Relaxed surfaces of CuAgZn2 (Fm-3m)

Miller indices refer to the conventional cell with roughly a = 6.1 Å. A slab's termination, or an adsorbate's site, needn't be the most stable one. Unless it was free, the lattice is the bulk crystal's, which may come from another functional.

A (110) slab (7 Ag, 7 Cu and 14 Zn atoms), relaxed in r2SCAN:
28
Lattice="4.2981 0 0 0 6.0785 0 0 0 27.2944" pbc="T T F"
Ag 0 3.039 7.06
Zn 2.149 1.423 7.151
Zn 2.149 4.656 7.151
Cu 0 0 7.306
Zn 0 1.567 9.277
Zn 0 4.512 9.277
Ag 2.149 0 9.447
Cu 2.149 3.039 9.366
Cu 0 0 11.461
Zn 2.149 1.54 11.537
Ag 0 3.039 11.464
Zn 2.149 4.539 11.537
Ag 2.149 0 13.647
Zn 0 1.527 13.647
Cu 2.149 3.039 13.647
Zn 0 4.551 13.647
Cu 0 0 15.833
Zn 2.149 1.54 15.758
Ag 0 3.039 15.83
Zn 2.149 4.539 15.758
Ag 2.149 0 17.848
Cu 2.149 3.039 17.928
Zn 0 1.567 18.018
Zn 0 4.512 18.018
Cu 0 0 19.988
Zn 2.149 1.423 20.143
Zn 2.149 4.656 20.143
Ag 0 3.039 20.234

A (100) slab (10 Ag, 10 Cu and 20 Zn atoms), relaxed in r2SCAN:
40
Lattice="4.2981 0 0 0 8.5963 0 0 0 29.5962" pbc="T T F"
Ag 0 7.069 7.553
Zn 2.149 8.523 7.611
Zn 0 1.223 7.915
Ag 0 4.312 8.671
Cu 2.149 2.138 8.874
Cu 2.149 6.249 8.854
Zn 0 6.572 10.181
Zn 2.149 8.544 10.214
Zn 0 2.178 10.282
Zn 2.149 4.211 10.255
Cu 0 0.015 11.744
Ag 2.149 6.415 11.735
Ag 2.149 2.055 11.798
Cu 0 4.34 11.807
Zn 2.149 4.271 13.244
Zn 0 2.122 13.296
Zn 0 6.496 13.274
Zn 2.149 8.541 13.318
Ag 0 4.308 14.737
Cu 2.149 2.149 14.798
Cu 2.149 6.447 14.798
Ag 0 8.586 14.86
Zn 0 2.176 16.3
Zn 2.149 4.354 16.278
Zn 0 6.398 16.322
Zn 2.149 0.027 16.353
Ag 2.149 2.244 17.798
Cu 0 8.555 17.79
Cu 0 4.283 17.852
Ag 2.149 6.479 17.861
Zn 2.149 0.087 19.341
Zn 0 2.12 19.314
Zn 2.149 4.35 19.382
Zn 0 6.323 19.416
Cu 2.149 2.16 20.722
Cu 2.149 6.645 20.742
Ag 0 8.582 20.925
Zn 0 3.076 21.682
Zn 2.149 4.371 21.985
Ag 0 5.826 22.044

A (211) slab (9 Ag, 9 Cu and 18 Zn atoms), relaxed in r2SCAN:
36
Lattice="4.2981 0 0 0 10.5282 0 0 0 24.3261" pbc="T T F"
Ag 2.149 5.08 7.419
Zn 2.149 7.696 7.388
Cu 2.149 10.276 7.429
Zn 2.149 2.411 7.497
Zn 0 9.013 7.458
Ag 0 1.058 8.145
Zn 0 3.839 8.279
Cu 0 6.593 8.323
Zn 2.149 1.002 9.727
Ag 2.149 8.948 9.741
Cu 2.149 3.634 9.789
Zn 2.149 6.306 9.753
Zn 0 2.485 10.686
Ag 0 5.162 10.788
Zn 0 7.865 10.921
Cu 0 10.492 11.026
Zn 2.149 4.429 12.138
Ag 2.149 1.755 12.163
Cu 2.149 7.019 12.163
Zn 2.149 9.609 12.188
Cu 0 3.545 13.3
Zn 0 6.172 13.405
Ag 0 8.875 13.538
Zn 0 1.024 13.64
Cu 2.149 10.403 14.537
Zn 2.149 2.507 14.599
Ag 2.149 5.089 14.585
Zn 2.149 7.732 14.573
Cu 0 7.444 16.003
Zn 0 10.198 16.047
Ag 0 2.451 16.181
Zn 2.149 1.099 16.829
Cu 2.149 3.762 16.897
Zn 0 5.024 16.868
Zn 2.149 6.341 16.938
Ag 2.149 8.957 16.907

A (331) slab (8 Ag, 8 Cu and 16 Zn atoms), relaxed in r2SCAN with the first 12 atoms held:
32
Lattice="4.2981 0 0 2.1491 9.3676 0 0 0 25.2074" pbc="T T F"
Ag 4.298 3.944 10.686
Zn 2.149 2.465 11.035
Cu 4.298 0.986 11.383
Zn 4.298 8.875 11.732
Ag 2.149 7.395 12.081
Zn 4.298 5.916 12.429
Cu 2.149 4.437 12.778
Zn 4.298 2.958 13.127
Ag 2.149 1.479 13.475
Zn 0 0 13.824
Cu 4.298 7.888 14.172
Zn 2.149 6.409 14.521
Cu 2.163 9.178 7.553
Zn 4.312 7.822 7.664
Ag 2.162 6.34 7.874
Zn 4.31 4.854 8.142
Zn 4.311 2.18 8.587
Cu 2.161 3.566 8.691
Ag 2.161 0.722 9.043
Zn 2.155 8.397 9.757
Cu 4.299 6.87 10.079
Zn 2.149 5.45 10.357
Ag 4.299 4.902 14.879
Zn 2.15 3.438 15.225
Cu 4.3 1.956 15.357
Zn 2.143 0.602 16.157
Ag 2.14 8.398 16.356
Zn 4.29 6.924 16.684
Cu 2.141 5.519 16.852
Zn 4.287 4.389 17.573
Zn 4.286 1.423 17.718
Ag 2.138 2.914 17.807

A (210) slab (16 Ag, 16 Cu and 32 Zn atoms), relaxed in r2SCAN:
64
Lattice="6.0785 0 0 0 13.5919 0 0 0 25.2735" pbc="T T F"
Zn 1.745 1.817 7.357
Zn 4.334 1.817 7.357
Ag 3.039 13.229 7.886
Cu 0 0.077 8.057
Ag 0 6.871 8.052
Cu 3.039 6.873 8.178
Zn 1.691 4.817 8.334
Zn 4.388 4.817 8.334
Zn 1.273 11.508 8.566
Zn 4.805 11.508 8.566
Ag 3.039 9.541 8.791
Ag 0 2.915 8.88
Cu 0 9.453 9.239
Cu 3.039 2.878 9.313
Zn 1.49 0.8 9.954
Zn 4.589 0.8 9.954
Zn 1.581 7.631 10.027
Zn 4.498 7.631 10.027
Cu 0 5.486 10.432
Cu 3.039 12.302 10.519
Ag 3.039 5.464 10.686
Ag 0 12.37 10.828
Zn 1.365 3.438 11.148
Zn 4.713 3.438 11.148
Zn 1.619 10.209 11.068
Zn 4.459 10.209 11.068
Ag 3.039 1.547 11.915
Ag 0 8.338 12.038
Cu 0 1.354 12.117
Cu 3.039 8.137 12.104
Zn 1.34 6.084 12.568
Zn 4.739 6.084 12.568
Zn 1.699 12.944 12.705
Zn 4.379 12.944 12.705
Cu 3.039 4.083 13.157
Ag 3.039 10.69 13.235
Cu 0 10.892 13.169
Ag 0 3.889 13.359
Zn 1.674 1.999 14.125
Zn 4.405 1.999 14.125
Zn 1.42 8.819 14.206
Zn 4.659 8.819 14.206
Ag 3.039 6.659 14.445
Ag 0 13.565 14.588
Cu 0 6.726 14.755
Cu 3.039 13.543 14.842
Zn 1.458 11.397 15.246
Zn 4.62 11.397 15.246
Zn 1.549 4.636 15.319
Zn 4.529 4.636 15.319
Cu 0 2.559 15.961
Cu 3.039 9.576 16.034
Ag 3.039 2.522 16.393
Ag 0 9.488 16.482
Zn 1.766 7.521 16.707
Zn 4.312 7.521 16.707
Zn 1.348 0.62 16.94
Zn 4.73 0.62 16.94
Cu 0 12.156 17.096
Cu 3.039 5.36 17.217
Ag 3.039 12.158 17.222
Ag 0 5.8 17.387
Zn 1.295 3.62 17.917
Zn 4.784 3.62 17.917
